Relaxed structures from a DFT study of these cases:
- Cl on S's site with added H near the interface of amorphous HfO2 on monolayer MoS2
- Cl on S's site near the interface of amorphous HfO2 on monolayer MoS2

They can include metastable forms and reference structures, such as a clean host or a free molecule. Learned potentials proposed many of the starting structures, and made any amorphous part.

A periodic cell (ClH8Hf46Mo16O96S31, charge -2, net moment 1 μB), relaxed in r2SCAN+rVV10:
198
Lattice="12.6898 0 0 0 10.9897 0 0 0 19.6023" pbc="T T T"
S 6.84 1.519 1.374
S 3.628 1.55 1.423
S 5.273 4.266 1.448
S 8.448 9.812 1.427
S 0.491 1.549 1.505
S 10.059 1.559 1.468
S 2.067 4.293 1.512
S 8.432 4.259 1.476
S 11.611 4.283 1.502
S 0.5 7.038 1.486
S 3.652 7.046 1.492
S 6.846 7.028 1.458
S 10.018 7.015 1.464
S 2.088 9.798 1.476
S 5.247 9.791 1.458
S 11.619 9.8 1.466
Mo 5.242 0.675 2.925
Mo 8.431 0.682 2.93
Mo 2.084 0.638 3.039
Mo 6.845 3.291 2.962
Mo 3.686 3.362 3.019
Mo 5.265 6.111 3.009
Mo 8.417 6.105 3.019
Mo 11.602 6.123 3.043
Mo 0.506 8.872 3.029
Mo 3.678 8.883 3.029
Mo 6.843 8.886 2.988
Mo 10.019 8.871 2.991
Mo 11.599 0.624 3.053
Mo 0.497 3.371 3.076
Mo 10.012 3.367 3.057
Mo 2.091 6.125 3.053
S 5.303 4.233 4.545
S 8.4 9.849 4.497
S 5.297 9.869 4.542
S 0.489 1.527 4.609
S 3.73 1.547 4.566
S 9.923 1.53 4.614
S 8.373 4.225 4.576
S 2.124 4.285 4.611
S 11.59 4.304 4.617
S 0.508 7.044 4.599
S 3.706 7.042 4.587
S 9.983 7.045 4.568
S 6.839 7.055 4.557
S 2.097 9.791 4.595
S 11.595 9.756 4.562
Cl 6.51 1.687 6.289
H 10.646 7.355 6.855
H 7.722 10.965 6.939
O 1.737 1.92 7.224
H 8.539 3.286 7.241
O 11.416 2.538 7.309
O 11.254 10.601 7.316
H 5.563 5.388 7.389
O 11.461 7.428 7.372
O 8.554 10.701 7.361
Hf 10.085 1.153 7.576
O 0.847 4.707 7.61
O 5.942 6.264 7.568
O 2.885 6.618 7.569
O 4.525 3.863 7.749
O 3.555 9.708 7.845
O 1.161 9.657 8.018
O 8.614 2.781 8.067
Hf 2.834 4.746 8.226
Hf 2.309 0.404 8.337
Hf 0.355 2.79 8.339
O 4.308 1.015 8.397
O 10.323 4.951 8.415
Hf 11.908 9.193 8.444
Hf 5.729 2.507 8.543
O 6.802 8.961 8.472
Hf 12.075 5.765 8.591
Hf 2.524 8.138 8.694
Hf 5.205 10.16 8.886
O 0.575 7.422 9.129
Hf 6.457 7.046 9.242
O 6.748 0.601 9.256
O 0.312 1.06 9.328
O 8.334 6.333 9.446
O 9.954 8.758 9.411
Hf 8.376 10.023 9.384
O 9.816 0.62 9.485
O 2.283 3.17 9.541
O 6.74 4.226 9.491
Hf 8.866 4.306 9.617
O 4.542 8.023 9.616
O 12.659 4.205 9.997
O 2.864 5.591 10.097
O 2.397 0.068 10.35
O 12.388 9.622 10.398
O 5.197 2.459 10.531
O 11.428 6.485 10.456
O 10.426 3.131 10.601
O 7.685 8.484 10.834
O 5.042 10.511 10.822
Hf 9.45 7.279 10.936
O 2.324 8.209 10.857
O 5.775 6.141 11.027
O 7.848 2.603 11.059
Hf 0.415 0.44 11.216
Hf 0.137 7.841 11.221
Hf 9.584 1.508 11.329
O 8.148 10.875 11.309
Hf 6.366 1.023 11.4
Hf 2.061 3.991 11.354
O 9.509 5.274 11.421
Hf 3.885 6.822 11.358
Hf 6.076 4.085 11.488
Hf 11.439 4.636 11.654
Hf 3.28 10.073 11.864
O 0.735 5.5 11.981
O 1.022 2.261 12.079
O 10.876 8.196 12.138
O 11.309 0.705 12.239
O 4.078 4.367 12.173
O 4.544 8.511 12.469
O 1.323 10.195 12.532
Hf 7.506 9.261 12.744
O 6.069 2.402 13.031
O 7.408 4.638 13.011
O 8.517 7.349 12.98
O 3.756 0.497 13.102
O 0.731 7.862 13.093
O 2.999 6.548 13.222
O 6.402 10.857 13.18
O 9.066 1.641 13.317
O 11.565 3.55 13.381
O 9.2 9.785 13.524
O 2.011 4.004 13.633
O 11.444 6.121 13.689
Hf 1.027 6.047 14.027
Hf 0.574 2.561 14.136
Hf 10.296 7.905 14.062
Hf 10.43 0.309 14.158
O 5.268 5.943 14.184
Hf 7.774 2.977 14.258
Hf 4.315 7.761 14.348
Hf 5.143 0.848 14.437
Hf 3.867 4.466 14.403
Hf 7.309 6.241 14.374
O 6.467 8.289 14.401
Hf 0.849 9.42 14.42
O 11.497 9.539 14.576
O 0.951 0.507 14.678
O 2.807 9.059 14.852
O 4.031 2.494 15.083
O 9.252 6.149 15.135
Hf 10.811 4.747 15.194
O 11.692 1.729 15.347
O 0.182 4.523 15.333
O 0.62 7.496 15.429
O 6.78 1.758 15.534
O 9.43 3.242 15.455
O 7.071 4.493 15.49
O 2.647 5.727 15.51
O 4.974 10.235 15.642
O 9.432 0.498 15.824
O 9.164 8.686 15.889
O 1.517 2.568 16.097
O 4.506 7.752 16.371
O 11.239 6.504 16.456
O 7.107 6.887 16.462
O 4.547 4.472 16.574
Hf 6.359 8.853 16.598
Hf 0.536 0.692 16.723
O 0.891 9.647 16.671
Hf 3.161 9.481 16.856
Hf 10.475 2.056 17.038
Hf 3.491 2.451 17.058
Hf 9.417 7.087 17.117
O 11.085 4.047 17.167
O 7.33 10.502 17.164
O 2.606 0.501 17.266
Hf 0.483 3.957 17.299
Hf 6.455 5.037 17.311
Hf 0.074 7.697 17.288
O 11.326 0.096 17.41
Hf 9.506 10.159 17.379
Hf 6.995 1.524 17.512
Hf 3.061 5.956 17.459
O 2.32 7.882 17.8
O 5.043 1.546 17.868
O 0.88 5.89 17.876
O 10.844 8.449 17.939
O 12.495 2.184 18.006
O 2.51 3.964 18.041
O 7.091 3.408 18.118
O 4.917 9.389 18.124
O 9 1.241 18.188
O 8.418 5.625 18.205
O 8.175 8.47 18.24
O 4.932 6.043 18.495
H 5.115 10.212 18.592
H 8.777 4.873 18.692
H 5.096 6.759 19.122
H 8.028 8.339 19.184

A periodic cell (ClH8Hf46Mo16O96S31, charge +1), relaxed in HSE06+D3(BJ):
198
Lattice="12.6898 0 0 0 10.9897 0 0 0 19.6023" pbc="T T T"
S 7.618 1.415 1.545
S 9.23 4.152 1.541
S 12.418 4.153 1.542
S 1.309 6.916 1.532
S 7.628 6.923 1.524
S 10.822 6.9 1.506
S 2.885 9.7 1.55
S 9.228 9.691 1.541
S 12.419 9.675 1.509
S 1.308 1.41 1.557
S 4.455 1.435 1.614
S 10.822 1.428 1.555
S 2.896 4.175 1.578
S 6.025 4.177 1.551
S 4.451 6.949 1.571
S 6.051 9.701 1.569
Mo 9.222 6.004 3.049
Mo 10.833 8.74 3.034
Mo 2.853 0.505 3.121
Mo 6.067 0.509 3.117
Mo 9.222 0.518 3.079
Mo 12.401 0.495 3.083
Mo 1.304 3.246 3.104
Mo 4.468 3.287 3.119
Mo 7.628 3.257 3.073
Mo 10.822 3.259 3.088
Mo 2.88 6.015 3.1
Mo 6.054 6.019 3.081
Mo 12.408 5.998 3.061
Mo 1.299 8.747 3.065
Mo 7.637 8.748 3.069
Mo 4.468 8.777 3.1
S 1.257 1.41 4.635
S 7.655 1.439 4.628
S 10.802 1.418 4.617
S 2.878 4.196 4.647
S 6.072 4.205 4.623
S 9.222 4.185 4.606
S 12.402 4.187 4.621
S 1.286 6.924 4.616
S 4.476 6.938 4.631
S 7.654 6.924 4.603
S 10.805 6.915 4.573
S 9.248 9.636 4.563
S 12.401 9.635 4.585
S 2.859 9.651 4.633
S 6.075 9.655 4.639
Cl 4.463 1.434 4.726
H 9.076 10.116 6.689
H 11.204 7.42 7.038
H 9.053 3.409 7.149
O 2.477 2.005 7.184
O 11.874 10.654 7.242
O 12.072 2.563 7.302
O 12.109 7.511 7.345
O 9.142 10.811 7.346
H 6.302 5.428 7.455
O 6.728 6.295 7.54
Hf 10.728 1.198 7.572
O 1.595 4.763 7.596
O 3.623 6.625 7.623
O 5.317 3.881 7.778
O 4.289 9.801 7.808
O 8.973 2.803 7.898
O 1.885 9.778 7.935
O 5.157 1.087 8.231
Hf 3.072 0.508 8.315
Hf 1.044 2.855 8.316
Hf 3.593 4.739 8.285
O 10.995 5.007 8.321
Hf 12.637 9.284 8.392
O 7.551 8.991 8.472
Hf 0.088 5.816 8.557
Hf 3.232 8.229 8.619
Hf 6.573 2.588 8.664
Hf 5.961 10.22 8.841
O 1.27 7.523 9.036
O 7.483 0.675 9.244
O 1.047 1.117 9.282
Hf 7.195 7.061 9.251
O 9.091 6.425 9.428
O 10.69 8.837 9.388
Hf 9.091 10.059 9.407
O 10.473 0.7 9.454
O 2.951 3.205 9.562
O 7.483 4.361 9.553
Hf 9.608 4.403 9.6
O 5.285 8.087 9.555
O 0.537 4.247 9.859
O 3.71 5.529 10.167
O 3.155 0.166 10.314
O 0.426 9.71 10.338
O 12.201 6.541 10.439
O 5.937 2.532 10.522
O 11.095 3.186 10.578
O 3.045 8.278 10.735
O 8.445 8.537 10.843
O 5.776 10.568 10.771
Hf 10.213 7.344 10.929
O 8.541 2.633 11.034
O 6.481 6.21 11.059
Hf 1.159 0.517 11.18
Hf 0.868 7.948 11.163
Hf 10.298 1.564 11.332
Hf 4.61 6.977 11.282
O 8.867 10.925 11.31
Hf 7.093 1.057 11.43
O 10.263 5.339 11.364
Hf 2.964 3.969 11.454
Hf 6.85 4.151 11.555
Hf 12.202 4.662 11.622
Hf 4.032 10.194 11.858
O 1.517 5.38 11.953
O 1.8 2.287 12.085
O 11.639 8.257 12.112
O 12.045 0.761 12.196
O 4.898 4.228 12.291
O 5.21 8.593 12.479
O 2.063 10.23 12.471
Hf 8.274 9.297 12.759
O 4.551 0.63 13.038
O 6.865 2.424 13.045
O 8.195 4.678 13.038
O 9.285 7.396 12.983
O 1.521 7.867 13.012
O 3.77 6.527 13.124
O 7.134 10.867 13.173
O 9.817 1.688 13.308
O 12.32 3.574 13.355
O 9.966 9.828 13.521
O 12.207 6.146 13.64
O 2.8 4.009 13.676
Hf 1.797 6.058 13.968
Hf 11.07 7.942 14.043
Hf 11.197 0.35 14.134
Hf 1.333 2.587 14.131
O 6.037 5.953 14.195
Hf 8.553 3.021 14.282
Hf 5.028 7.735 14.321
Hf 5.912 0.897 14.437
Hf 4.654 4.466 14.437
Hf 8.071 6.29 14.397
O 7.193 8.317 14.383
Hf 1.614 9.439 14.368
O 12.27 9.582 14.528
O 1.711 0.526 14.659
O 3.572 9.098 14.823
O 4.809 2.505 15.142
O 10.019 6.184 15.127
Hf 11.588 4.781 15.16
O 12.461 1.752 15.341
O 0.954 4.548 15.306
O 1.373 7.525 15.356
O 7.54 1.792 15.535
O 10.205 3.277 15.451
O 7.837 4.54 15.518
O 3.452 5.826 15.46
O 5.72 10.314 15.666
O 10.206 0.533 15.811
O 9.975 8.712 15.879
O 2.278 2.578 16.099
O 12.012 6.523 16.419
O 5.252 7.811 16.351
O 7.861 6.953 16.481
O 5.301 4.514 16.604
Hf 7.075 8.914 16.561
O 1.662 9.664 16.628
Hf 1.296 0.709 16.703
Hf 3.901 9.502 16.833
Hf 11.245 2.082 17.025
Hf 4.247 2.442 17.096
O 11.855 4.07 17.147
Hf 10.206 7.114 17.104
Hf 0.849 7.713 17.227
O 8.095 10.518 17.178
O 3.351 0.521 17.299
Hf 1.24 3.971 17.275
Hf 7.212 5.08 17.324
Hf 10.285 10.181 17.345
O 12.09 0.124 17.414
Hf 3.814 5.973 17.432
Hf 7.763 1.555 17.497
O 1.653 5.907 17.844
O 3.078 7.905 17.797
O 5.817 1.561 17.929
O 11.66 8.449 17.929
O 0.569 2.205 18.007
O 3.264 3.982 18.046
O 7.816 3.441 18.148
O 5.659 9.447 18.139
O 9.757 1.287 18.188
O 9.191 5.659 18.224
O 9.04 8.516 18.278
O 5.673 6.112 18.527
H 5.846 10.334 18.471
H 9.567 4.849 18.574
H 5.832 6.969 18.929
H 8.945 8.348 19.215

A periodic cell (ClH8Hf46Mo16O96S31, charge +1), relaxed in HSE06+D3(BJ):
198
Lattice="12.6898 0 0 0 10.9897 0 0 0 19.6023" pbc="T T T"
S 11.68 4.126 1.545
S 0.583 6.882 1.536
S 6.898 6.91 1.536
S 10.094 6.882 1.512
S 11.697 9.648 1.514
S 0.575 1.392 1.554
S 3.734 1.389 1.57
S 6.897 1.407 1.594
S 10.089 1.392 1.563
S 2.157 4.133 1.577
S 8.488 4.141 1.55
S 5.331 4.153 1.557
S 3.722 6.91 1.576
S 2.167 9.652 1.55
S 5.303 9.671 1.574
S 8.512 9.683 1.551
Mo 10.111 8.718 3.043
Mo 2.144 0.483 3.11
Mo 5.299 0.481 3.118
Mo 8.512 0.486 3.096
Mo 11.683 0.469 3.087
Mo 0.567 3.217 3.106
Mo 3.751 3.227 3.106
Mo 10.084 3.234 3.093
Mo 6.909 3.262 3.096
Mo 2.154 5.973 3.1
Mo 5.323 5.993 3.09
Mo 8.497 5.992 3.061
Mo 11.679 5.972 3.065
Mo 0.576 8.717 3.066
Mo 3.735 8.73 3.11
Mo 6.908 8.742 3.074
S 0.548 1.382 4.636
S 10.094 1.396 4.623
S 2.16 4.142 4.645
S 5.327 4.175 4.631
S 8.505 4.184 4.618
S 11.671 4.161 4.624
S 0.563 6.889 4.619
S 3.739 6.894 4.639
S 6.921 6.915 4.611
S 10.086 6.894 4.58
S 2.135 9.628 4.636
S 5.326 9.631 4.644
S 8.529 9.606 4.573
S 11.689 9.61 4.591
S 3.718 1.4 4.652
Cl 6.91 1.411 4.71
H 8.343 10.116 6.702
H 10.415 7.43 7.06
O 1.698 2.027 7.199
H 8.285 3.428 7.158
O 11.084 10.654 7.242
O 11.291 2.573 7.306
O 8.351 10.833 7.338
O 11.325 7.519 7.354
H 5.524 5.44 7.461
O 5.955 6.305 7.546
Hf 9.954 1.207 7.584
O 0.813 4.775 7.604
O 2.847 6.634 7.63
O 4.542 3.895 7.79
O 3.514 9.811 7.813
O 8.19 2.804 7.891
O 1.108 9.791 7.937
O 4.382 1.099 8.247
Hf 2.299 0.522 8.313
Hf 0.264 2.866 8.324
Hf 2.812 4.747 8.288
O 10.215 5.013 8.328
Hf 11.862 9.294 8.396
O 6.776 9.002 8.478
Hf 11.998 5.827 8.563
Hf 2.454 8.24 8.62
Hf 5.792 2.601 8.675
Hf 5.184 10.23 8.847
O 0.491 7.535 9.037
O 6.709 0.686 9.25
O 0.263 1.126 9.286
Hf 6.42 7.072 9.257
O 8.314 6.435 9.437
O 9.91 8.848 9.393
Hf 8.312 10.071 9.414
O 9.699 0.707 9.463
O 2.171 3.216 9.571
O 6.709 4.369 9.561
Hf 8.832 4.413 9.613
O 4.51 8.099 9.56
O 12.448 4.26 9.866
O 2.934 5.538 10.172
O 2.377 0.175 10.314
O 12.338 9.72 10.341
O 11.424 6.553 10.445
O 5.16 2.543 10.533
O 10.319 3.195 10.588
O 2.267 8.287 10.736
O 7.668 8.548 10.849
O 5.002 10.578 10.777
Hf 9.438 7.357 10.935
O 7.767 2.641 11.042
O 5.704 6.219 11.064
Hf 0.383 0.527 11.183
Hf 0.092 7.96 11.167
Hf 9.524 1.573 11.341
Hf 3.832 6.987 11.284
O 8.092 10.935 11.317
Hf 6.318 1.067 11.437
O 9.488 5.351 11.371
Hf 2.189 3.979 11.461
Hf 6.074 4.162 11.563
Hf 11.428 4.673 11.631
Hf 3.256 10.205 11.86
O 0.742 5.388 11.959
O 1.025 2.295 12.091
O 10.864 8.268 12.119
O 11.271 0.769 12.203
O 4.123 4.236 12.298
O 4.431 8.604 12.484
O 1.287 10.238 12.473
Hf 7.499 9.306 12.766
O 3.776 0.639 13.042
O 7.421 4.687 13.042
O 8.51 7.406 12.988
O 0.745 7.875 13.016
O 6.09 2.434 13.052
O 2.994 6.536 13.127
O 6.359 10.877 13.18
O 9.043 1.695 13.316
O 11.545 3.582 13.362
O 9.191 9.836 13.528
O 11.431 6.153 13.642
O 2.025 4.016 13.683
Hf 1.023 6.067 13.973
Hf 10.295 7.95 14.049
Hf 10.423 0.358 14.142
Hf 0.558 2.595 14.136
O 5.262 5.962 14.198
Hf 7.778 3.029 14.287
Hf 4.252 7.743 14.325
Hf 5.136 0.905 14.443
Hf 3.88 4.473 14.442
Hf 7.296 6.298 14.402
O 6.417 8.326 14.387
Hf 0.84 9.448 14.372
O 11.495 9.589 14.536
O 0.936 0.533 14.664
O 2.797 9.107 14.829
O 4.033 2.512 15.147
O 9.244 6.191 15.131
Hf 10.813 4.788 15.165
O 11.687 1.76 15.347
O 0.179 4.557 15.312
O 0.599 7.534 15.36
O 6.766 1.799 15.539
O 9.43 3.285 15.457
O 7.062 4.548 15.521
O 2.679 5.836 15.464
O 4.947 10.323 15.673
O 9.431 0.541 15.819
O 9.196 8.72 15.886
O 1.502 2.586 16.104
O 11.237 6.535 16.419
O 4.479 7.82 16.354
O 7.087 6.959 16.485
O 4.528 4.521 16.608
Hf 6.302 8.921 16.566
O 0.888 9.672 16.633
Hf 0.521 0.717 16.709
Hf 3.128 9.509 16.838
Hf 10.471 2.09 17.032
Hf 3.472 2.45 17.101
Hf 9.431 7.122 17.107
O 11.08 4.079 17.153
Hf 0.075 7.721 17.231
O 7.321 10.526 17.186
O 2.578 0.53 17.304
Hf 0.465 3.979 17.28
Hf 6.438 5.087 17.329
O 11.316 0.13 17.419
Hf 3.04 5.981 17.436
Hf 9.511 10.188 17.353
Hf 6.992 1.563 17.5
O 0.878 5.915 17.845
O 2.304 7.911 17.8
O 5.047 1.574 17.934
O 10.883 8.456 17.934
O 12.482 2.213 18.011
O 2.49 3.991 18.047
O 4.886 9.451 18.144
O 8.985 1.293 18.197
O 7.05 3.449 18.15
O 8.418 5.669 18.232
O 8.261 8.521 18.285
O 4.902 6.12 18.528
H 5.074 10.335 18.482
H 8.794 4.854 18.57
H 5.06 6.979 18.928
H 8.156 8.327 19.216

A periodic cell (ClH8Hf46Mo16O96S31, net moment 1 μB), relaxed in HSE06+D3(BJ):
198
Lattice="12.6898 0 0 0 10.9897 0 0 0 19.6023" pbc="T T T"
S 0.576 1.429 1.548
S 10.123 1.457 1.523
S 11.671 4.161 1.548
S 0.569 6.912 1.533
S 6.881 6.923 1.54
S 10.078 6.888 1.508
S 2.158 9.686 1.549
S 8.485 9.652 1.508
S 11.687 9.676 1.502
S 3.735 1.42 1.585
S 6.888 1.43 1.611
S 2.149 4.165 1.579
S 5.324 4.166 1.575
S 8.469 4.156 1.575
S 3.712 6.943 1.579
S 5.292 9.709 1.593
Mo 8.553 0.492 2.988
Mo 10.095 8.734 3.019
Mo 2.131 0.516 3.109
Mo 11.676 0.506 3.068
Mo 0.557 3.251 3.105
Mo 3.733 3.259 3.116
Mo 6.89 3.28 3.132
Mo 10.08 3.273 3.102
Mo 2.14 6.006 3.098
Mo 5.307 6.016 3.094
Mo 8.48 6.011 3.07
Mo 11.669 6.001 3.066
Mo 0.564 8.749 3.058
Mo 3.719 8.765 3.113
Mo 6.881 8.752 3.078
Mo 5.287 0.515 3.151
S 8.511 9.658 4.536
S 0.528 1.412 4.628
S 10.055 1.411 4.605
S 2.143 4.179 4.647
S 5.301 4.215 4.643
S 8.5 4.207 4.633
S 11.665 4.195 4.627
S 0.552 6.927 4.614
S 3.722 6.926 4.636
S 6.903 6.934 4.617
S 10.071 6.93 4.576
S 11.664 9.643 4.566
S 2.115 9.662 4.634
S 3.687 1.432 4.661
S 5.314 9.65 4.653
Cl 6.755 1.519 4.869
H 8.301 10.118 6.662
H 10.508 7.434 6.935
H 8.255 3.414 7.144
O 1.707 2.029 7.22
O 11.287 2.574 7.335
O 11.113 10.658 7.256
O 8.369 10.793 7.343
O 11.37 7.516 7.351
Hf 9.953 1.194 7.539
H 5.521 5.428 7.454
O 0.816 4.765 7.617
O 5.947 6.293 7.558
O 2.853 6.621 7.644
O 4.545 3.884 7.801
O 3.521 9.8 7.822
O 8.18 2.811 7.897
O 1.119 9.78 7.954
Hf 2.308 0.515 8.316
O 4.385 1.089 8.256
Hf 0.264 2.857 8.335
Hf 2.814 4.733 8.288
O 10.226 5.009 8.335
Hf 11.874 9.288 8.398
O 6.779 8.986 8.483
Hf 12.006 5.822 8.563
Hf 2.464 8.229 8.629
Hf 5.803 2.591 8.662
Hf 5.192 10.22 8.845
O 0.504 7.522 9.056
O 6.715 0.672 9.245
O 0.275 1.116 9.296
Hf 6.423 7.058 9.26
O 9.686 0.713 9.434
O 8.32 6.424 9.436
O 9.924 8.84 9.399
Hf 8.323 10.059 9.398
O 2.18 3.209 9.585
O 6.711 4.366 9.564
Hf 8.837 4.401 9.605
O 4.515 8.086 9.569
O 12.461 4.254 9.879
O 2.936 5.533 10.177
O 2.388 0.168 10.319
O 12.349 9.71 10.35
O 11.428 6.544 10.447
O 5.174 2.531 10.527
O 10.327 3.189 10.587
O 2.277 8.282 10.748
O 7.676 8.536 10.849
O 5.011 10.567 10.778
Hf 9.443 7.347 10.931
O 7.777 2.631 11.031
O 5.711 6.21 11.072
Hf 0.396 0.517 11.187
Hf 0.098 7.948 11.172
Hf 9.531 1.559 11.32
Hf 3.839 6.975 11.29
O 8.1 10.923 11.308
Hf 6.329 1.056 11.429
O 9.491 5.341 11.371
Hf 2.19 3.978 11.463
Hf 6.078 4.149 11.559
Hf 11.43 4.667 11.63
Hf 3.264 10.192 11.859
O 0.744 5.39 11.966
O 1.031 2.287 12.097
O 10.87 8.257 12.119
O 11.276 0.76 12.191
O 4.126 4.227 12.297
O 4.443 8.594 12.488
O 1.298 10.229 12.48
Hf 7.504 9.295 12.761
O 3.781 0.622 13.048
O 6.098 2.422 13.045
O 7.427 4.675 13.037
O 8.515 7.396 12.988
O 0.752 7.869 13.023
O 3 6.529 13.133
O 6.368 10.869 13.176
O 9.049 1.688 13.3
O 11.552 3.578 13.363
O 9.196 9.829 13.518
O 2.027 4.014 13.686
O 11.437 6.149 13.652
Hf 1.026 6.062 13.98
Hf 10.298 7.943 14.049
Hf 10.427 0.353 14.129
Hf 0.562 2.59 14.138
O 5.267 5.955 14.196
Hf 7.784 3.017 14.281
Hf 4.263 7.739 14.33
Hf 5.144 0.89 14.444
Hf 3.884 4.469 14.445
Hf 7.302 6.287 14.399
O 6.425 8.314 14.387
Hf 0.845 9.44 14.377
O 11.5 9.585 14.526
O 0.941 0.525 14.663
O 2.798 9.09 14.835
O 4.036 2.501 15.139
O 9.25 6.181 15.131
Hf 10.817 4.78 15.169
O 11.69 1.752 15.339
O 0.183 4.551 15.316
O 9.436 3.274 15.449
O 0.59 7.527 15.367
O 6.771 1.79 15.534
O 7.065 4.535 15.513
O 2.682 5.831 15.467
O 4.95 10.304 15.665
O 9.435 0.531 15.804
O 9.207 8.705 15.871
O 1.504 2.578 16.101
O 11.239 6.516 16.438
O 4.484 7.807 16.359
O 7.093 6.942 16.476
O 4.531 4.512 16.595
Hf 6.308 8.903 16.581
O 0.889 9.664 16.635
Hf 0.525 0.708 16.707
Hf 3.134 9.5 16.843
Hf 10.474 2.077 17.027
Hf 3.475 2.443 17.094
O 11.084 4.064 17.15
Hf 9.43 7.113 17.11
Hf 0.074 7.713 17.24
O 7.324 10.522 17.157
O 2.581 0.521 17.295
Hf 0.469 3.97 17.284
Hf 6.446 5.072 17.327
Hf 9.51 10.181 17.341
O 11.318 0.12 17.403
Hf 3.044 5.975 17.441
Hf 6.992 1.551 17.5
O 0.882 5.907 17.844
O 2.304 7.903 17.795
O 5.046 1.564 17.915
O 10.873 8.454 17.927
O 12.485 2.2 18.001
O 2.493 3.983 18.038
O 7.062 3.435 18.134
O 4.89 9.443 18.142
O 8.987 1.271 18.179
O 8.415 5.656 18.221
O 8.235 8.515 18.249
O 4.906 6.077 18.522
H 5.073 10.316 18.51
H 8.785 4.867 18.622
H 5.066 6.858 19.057
H 8.138 8.413 19.197
